Relaxed structures: Cmcm ZrSi2(010) on C2/m As2Te3(201)

8 cells of ZrSi2(010) on 2 of As2Te3(201), with [20-1] along [010]; the film is strained by −0.7% and −3.4% in the plane and +1.8% along its normal. The learned potential PET-MAD placed the film on the substrate, for up to three pairs of terminations. DFT then relaxed up to 6 Å on each side of the interface, with the rest of the substrate held and the rest of the film rigid, and the same atoms of each slab alone.

The strained slab of Cmcm ZrSi2(010) alone (64 Si and 32 Zr atoms), relaxed in r2SCAN+rVV10:
96
Lattice="-8.0433 0 0 -2.0108 -12.8839 0 0 0 25.92" pbc="T T F"
Zr -7.523 -12.13 6.572
Zr -4.257 -10.527 6.571
Zr -9.032 -8.913 6.565
Zr -5.765 -7.294 6.569
Zr -2.502 -5.689 6.571
Zr -7.268 -4.084 6.568
Zr -4.006 -2.47 6.569
Zr -0.741 -0.853 6.566
Si -1.613 -3.273 7.046
Si -1.867 -11.325 7.067
Si -6.643 -9.712 7.055
Si -3.378 -8.108 7.056
Si -8.157 -6.497 7.053
Si -4.884 -4.883 7.086
Si -6.397 -1.663 7.053
Si -3.129 -0.056 7.073
Si -5.892 -11.322 8.694
Si -2.624 -9.713 8.693
Si -7.399 -8.105 8.689
Si -4.128 -6.502 8.697
Si -0.864 -4.883 8.686
Si -5.643 -3.267 8.696
Si -2.369 -1.669 8.691
Si -7.146 -0.057 8.691
Zr -3.503 -12.133 9.604
Zr -8.28 -10.521 9.605
Zr -5.012 -8.911 9.605
Zr -1.742 -7.3 9.605
Zr -6.518 -5.689 9.604
Zr -3.253 -4.081 9.604
Zr -8.028 -2.469 9.606
Zr -4.757 -0.857 9.604
Si -1.868 -11.326 11.748
Si -6.644 -9.716 11.748
Si -3.376 -8.105 11.748
Si -8.152 -6.495 11.748
Si -4.885 -4.884 11.748
Si -1.617 -3.274 11.748
Si -6.393 -1.663 11.748
Si -3.125 -0.053 11.748
Si -7.525 -12.133 11.761
Si -4.257 -10.522 11.761
Si -9.033 -8.912 11.761
Si -5.765 -7.301 11.761
Si -2.498 -5.691 11.761
Si -7.273 -4.08 11.761
Si -4.006 -2.47 11.761
Si -0.738 -0.859 11.761
Zr -5.891 -11.326 13.915
Zr -2.624 -9.715 13.915
Zr -7.4 -8.105 13.915
Zr -4.132 -6.494 13.915
Zr -0.865 -4.884 13.915
Zr -5.64 -3.273 13.915
Zr -2.373 -1.663 13.915
Zr -7.148 -0.052 13.915
Si -3.504 -12.131 14.748
Si -8.279 -10.521 14.748
Si -5.012 -8.91 14.748
Si -1.744 -7.3 14.748
Si -6.52 -5.689 14.748
Si -3.252 -4.079 14.748
Si -8.028 -2.468 14.748
Si -4.76 -0.858 14.748
Si -7.523 -12.131 16.313
Si -4.255 -10.52 16.313
Si -9.031 -8.91 16.313
Si -5.763 -7.299 16.313
Si -2.496 -5.689 16.313
Si -7.271 -4.078 16.313
Si -4.004 -2.468 16.313
Si -0.736 -0.857 16.313
Zr -1.868 -11.328 17.087
Zr -6.644 -9.718 17.087
Zr -3.377 -8.107 17.087
Zr -8.152 -6.497 17.087
Zr -4.885 -4.886 17.087
Zr -1.617 -3.276 17.087
Zr -6.393 -1.665 17.087
Zr -3.125 -0.055 17.087
Si -3.501 -12.138 19.281
Si -5.889 -11.324 19.295
Si -8.277 -10.527 19.281
Si -2.622 -9.714 19.295
Si -5.009 -8.917 19.281
Si -7.398 -8.103 19.295
Si -1.742 -7.306 19.281
Si -4.13 -6.493 19.295
Si -6.517 -5.696 19.281
Si -0.863 -4.882 19.295
Si -3.25 -4.086 19.281
Si -5.638 -3.272 19.295
Si -8.025 -2.475 19.281
Si -2.371 -1.661 19.295
Si -4.758 -0.865 19.281
Si -7.146 -0.051 19.295

The interface (32 As, 64 Si, 48 Te and 32 Zr atoms), relaxed in r2SCAN+rVV10:
176
Lattice="-8.0433 0 0 -2.0108 -12.8839 0 0 0 50.4" pbc="T T F"
Te -6.025 -12.171 6.887
Te -2.004 -12.171 6.887
Te -8.037 -8.785 7.445
Te -4.016 -8.785 7.445
Te -6.038 -5.152 8.145
Te -2.016 -5.152 8.145
As -8.032 -1.547 8.19
As -4.01 -1.547 8.19
As -8.045 -11.185 8.73
As -4.023 -11.185 8.73
As -6.035 -8.048 9.326
As -2.014 -8.048 9.326
As -8.04 -4.759 9.927
As -4.018 -4.759 9.927
Te -6.021 -1.137 9.933
Te -2 -1.137 9.933
Te -6.026 -10.426 10.621
Te -2.005 -10.426 10.621
Te -8.038 -7.056 11.214
Te -4.016 -7.056 11.214
Te -6.033 -3.829 12.534
Te -2.011 -3.829 12.534
Te -8.043 -0.462 13.177
Te -4.022 -0.462 13.177
As -6.032 -6.161 13.772
As -2.011 -6.161 13.772
Te -8.043 -9.829 13.918
Te -4.022 -9.829 13.918
As -8.043 -2.903 14.455
As -4.022 -2.903 14.455
As -8.043 -12.614 15.026
As -4.022 -12.614 15.026
Te -8.043 -5.688 15.563
Te -4.022 -5.688 15.563
As -6.033 -9.356 15.709
As -2.011 -9.356 15.709
Te -6.033 -2.171 16.304
Te -2.011 -2.171 16.304
Te -6.032 -11.688 16.947
Te -2.011 -11.688 16.947
Te -8.043 -8.456 18.215
Te -4.022 -8.456 18.215
Te -6.032 -5.089 18.858
Te -2.011 -5.089 18.858
As -8.043 -10.788 19.453
As -4.022 -10.788 19.453
Te -8.043 -1.572 19.599
Te -4.022 -1.572 19.599
As -6.032 -7.53 20.136
As -2.011 -7.53 20.136
As -8.043 -4.357 20.707
As -4.022 -4.357 20.707
Te -6.032 -10.315 21.244
Te -2.011 -10.315 21.244
As -6.032 -1.099 21.39
As -2.011 -1.099 21.39
Te -8.043 -6.798 21.985
Te -4.022 -6.798 21.985
Te -6.032 -3.431 22.628
Te -2.011 -3.431 22.628
Te -8.008 -9.544 24.14
Te -4.221 -0.553 24.395
Te -8.016 -0.07 24.399
Te -3.846 -9.617 24.491
Te -5.827 -6.168 24.934
As -8.037 -11.75 25.622
As -6.025 -8.575 25.674
As -3.84 -11.822 25.926
As -7.119 -2.827 26.176
As -4.673 -2.423 26.235
Te -1.326 -5.246 26.332
As -1.757 -8.448 26.741
As -7.07 -4.759 27.712
Te -1.967 -10.894 27.859
As -3.403 -5.173 27.956
Te -6.301 -1.068 27.983
Te -3.888 -7.76 28.185
Te -2.261 -1.658 28.466
Te -5.912 -11.125 28.597
Te -7.686 -7.845 28.613
Si -7.325 -3.961 29.981
Si -2.578 -5.443 30.17
Si -0.699 -0.723 30.247
Si -7.538 -11.99 30.419
Si -4.295 -10.307 30.436
Si -3.944 -2.327 30.351
Si -9.137 -8.713 30.535
Si -5.864 -7.084 30.638
Zr -6.377 -1.562 31.008
Zr -5.113 -12.797 31.098
Zr -1.912 -11.164 31.077
Zr -6.728 -9.534 31.123
Zr -3.46 -7.871 31.155
Zr -8.267 -6.271 31.163
Zr -4.939 -4.68 31.167
Zr -1.585 -3.104 31.171
Si -9.171 -12.781 33.248
Si -4.763 -0.683 33.24
Si -3.539 -11.968 33.258
Si -5.923 -11.153 33.285
Si -8.313 -10.344 33.265
Si -2.668 -9.549 33.28
Si -5.069 -8.734 33.276
Si -7.457 -7.894 33.308
Si -1.794 -7.106 33.289
Si -4.181 -6.286 33.312
Si -6.571 -5.499 33.276
Si -0.895 -4.692 33.322
Si -3.27 -3.892 33.271
Si -5.662 -3.09 33.287
Si -8.038 -2.293 33.26
Si -2.376 -1.51 33.304
Zr -7.557 -11.951 35.45
Zr -4.289 -10.34 35.45
Zr -9.065 -8.73 35.45
Zr -5.797 -7.119 35.45
Zr -2.53 -5.509 35.45
Zr -7.305 -3.898 35.45
Zr -4.038 -2.288 35.45
Zr -0.77 -0.677 35.45
Si -5.169 -12.756 36.283
Si -1.901 -11.146 36.283
Si -6.677 -9.535 36.283
Si -3.409 -7.925 36.283
Si -8.185 -6.314 36.283
Si -4.917 -4.704 36.283
Si -1.65 -3.093 36.283
Si -6.426 -1.483 36.283
Si -9.188 -12.755 37.834
Si -5.921 -11.145 37.834
Si -2.653 -9.534 37.834
Si -7.429 -7.924 37.834
Si -4.161 -6.313 37.834
Si -0.894 -4.703 37.834
Si -5.669 -3.092 37.834
Si -2.402 -1.482 37.834
Zr -3.533 -11.95 38.669
Zr -8.309 -10.34 38.669
Zr -5.041 -8.729 38.669
Zr -1.774 -7.119 38.669
Zr -6.55 -5.508 38.669
Zr -3.282 -3.898 38.669
Zr -8.058 -2.287 38.669
Zr -4.79 -0.677 38.669
Si -5.168 -12.752 40.815
Si -7.556 -11.951 40.836
Si -1.9 -11.142 40.815
Si -4.288 -10.34 40.836
Si -6.676 -9.531 40.815
Si -9.064 -8.73 40.836
Si -3.409 -7.921 40.815
Si -5.797 -7.119 40.836
Si -8.184 -6.31 40.815
Si -2.529 -5.509 40.836
Si -4.917 -4.7 40.815
Si -7.305 -3.898 40.836
Si -1.649 -3.089 40.815
Si -4.037 -2.288 40.836
Si -6.425 -1.479 40.815
Si -0.769 -0.677 40.836
Zr -9.194 -12.754 42.951
Zr -5.926 -11.143 42.951
Zr -2.659 -9.533 42.951
Zr -7.435 -7.922 42.951
Zr -4.167 -6.312 42.951
Zr -0.899 -4.701 42.951
Zr -5.675 -3.091 42.951
Zr -2.408 -1.48 42.951
Si -3.539 -11.949 43.617
Si -8.315 -10.338 43.617
Si -5.047 -8.728 43.617
Si -1.779 -7.117 43.617
Si -6.555 -5.507 43.617
Si -3.288 -3.896 43.617
Si -8.063 -2.286 43.617
Si -4.796 -0.675 43.617

The strained slab of Cmcm ZrSi2(010) alone (64 Si and 32 Zr atoms), relaxed in r2SCAN+rVV10:
96
Lattice="-8.0433 0 0 -2.0108 -12.8839 0 0 0 26.88" pbc="T T F"
Si -7.54 -11.947 6.873
Si -4.272 -10.336 6.873
Si -9.048 -8.726 6.873
Si -5.78 -7.115 6.873
Si -2.513 -5.505 6.873
Si -7.288 -3.894 6.873
Si -4.021 -2.284 6.873
Si -0.753 -0.673 6.873
Zr -5.152 -12.752 7.532
Zr -1.884 -11.141 7.532
Zr -6.66 -9.531 7.532
Zr -3.392 -7.92 7.532
Zr -8.168 -6.31 7.532
Zr -4.9 -4.699 7.532
Zr -1.633 -3.089 7.532
Zr -6.409 -1.478 7.532
Si -9.173 -12.752 9.685
Si -3.518 -11.947 9.664
Si -5.906 -11.142 9.685
Si -8.293 -10.337 9.664
Si -2.638 -9.531 9.685
Si -5.026 -8.726 9.664
Si -7.414 -7.921 9.685
Si -1.758 -7.116 9.664
Si -4.146 -6.31 9.685
Si -6.534 -5.505 9.664
Si -0.879 -4.7 9.685
Si -3.266 -3.895 9.664
Si -5.654 -3.089 9.685
Si -8.042 -2.284 9.664
Si -2.387 -1.479 9.685
Si -4.774 -0.674 9.664
Zr -7.538 -11.948 11.832
Zr -4.27 -10.338 11.832
Zr -9.046 -8.727 11.832
Zr -5.779 -7.117 11.832
Zr -2.511 -5.506 11.832
Zr -7.287 -3.896 11.832
Zr -4.019 -2.285 11.832
Zr -0.751 -0.675 11.832
Si -5.15 -12.754 12.664
Si -1.883 -11.143 12.664
Si -6.658 -9.533 12.664
Si -3.391 -7.922 12.664
Si -8.166 -6.312 12.664
Si -4.899 -4.701 12.664
Si -1.631 -3.091 12.664
Si -6.407 -1.48 12.664
Si -9.169 -12.753 14.216
Si -5.902 -11.142 14.216
Si -2.634 -9.532 14.216
Si -7.41 -7.921 14.216
Si -4.142 -6.311 14.216
Si -0.875 -4.7 14.216
Si -5.65 -3.09 14.216
Si -2.383 -1.479 14.216
Zr -3.515 -11.948 15.05
Zr -8.29 -10.337 15.05
Zr -5.023 -8.727 15.05
Zr -1.755 -7.116 15.05
Zr -6.531 -5.506 15.05
Zr -3.263 -3.895 15.05
Zr -8.039 -2.285 15.05
Zr -4.771 -0.674 15.05
Si -5.149 -12.75 17.196
Si -7.537 -11.948 17.217
Si -1.882 -11.139 17.196
Si -4.27 -10.338 17.217
Si -6.657 -9.529 17.196
Si -9.045 -8.727 17.217
Si -3.39 -7.918 17.196
Si -5.778 -7.117 17.217
Si -8.165 -6.308 17.196
Si -2.51 -5.506 17.217
Si -4.898 -4.697 17.196
Si -7.286 -3.896 17.217
Si -1.63 -3.087 17.196
Si -4.018 -2.285 17.217
Si -6.406 -1.476 17.196
Si -0.751 -0.675 17.217
Zr -9.175 -12.751 19.332
Zr -5.908 -11.141 19.332
Zr -2.64 -9.53 19.332
Zr -7.416 -7.92 19.332
Zr -4.148 -6.309 19.332
Zr -0.881 -4.699 19.332
Zr -5.656 -3.088 19.332
Zr -2.389 -1.478 19.332
Si -3.52 -11.946 19.998
Si -8.296 -10.336 19.998
Si -5.028 -8.725 19.998
Si -1.761 -7.115 19.998
Si -6.536 -5.504 19.998
Si -3.269 -3.894 19.998
Si -8.044 -2.283 19.998
Si -4.777 -0.673 19.998
